Relaxed surfaces of SnMg6Pd3 (P4/mmm)

Miller indices refer to the conventional cell with roughly a = 3.2 Å, c = 17.3 Å. A slab's termination, or an adsorbate's site, needn't be the most stable one. Unless it was free, the lattice is the bulk crystal's, which may come from another functional.

A (001) slab (6 Mg, 3 Pd and 1 Sn atoms), relaxed in r2SCAN with the first 4 atoms held:
10
Lattice="3.2416 0 0 0 3.2416 0 0 0 29.6814" pbc="T T F"
Mg 1.621 1.621 12.329
Mg 0 0 14.446
Pd 1.621 1.621 15.928
Mg 0 0 17.409
Sn 0 0 7.173
Mg 1.621 1.621 9.337
Pd 0 0 10.866
Mg 1.621 1.621 19.494
Pd 0 0 21.014
Mg 1.621 1.621 22.446

A (001) slab (6 Mg, 3 Pd and 1 Sn atoms), relaxed in r2SCAN with the first 4 atoms held:
10
Lattice="3.2416 0 0 0 3.2416 0 0 0 29.7382" pbc="T T F"
Mg 1.621 1.621 12.24
Pd 0 0 13.72
Mg 1.621 1.621 15.235
Sn 0 0 17.409
Mg 0 0 7.177
Pd 1.621 1.621 8.609
Mg 0 0 10.137
Mg 1.621 1.621 19.618
Pd 0 0 21.188
Mg 1.621 1.621 22.611
